Relaxed crystal structures

Nb3Mo3SnGe (R3), relaxed in r2SCAN:
{"group": "R3", "cell": {"a": 7.229, "c": 8.868}, "sites": [["Nb", "9b", 0.004, 0.7509, 0], ["Mo", "9b", 0.0848, 0.4164, 0.1641], ["Sn", "3a", 0, 0, 0.7476], ["Ge", "3a", 0, 0, 0.2481]]}
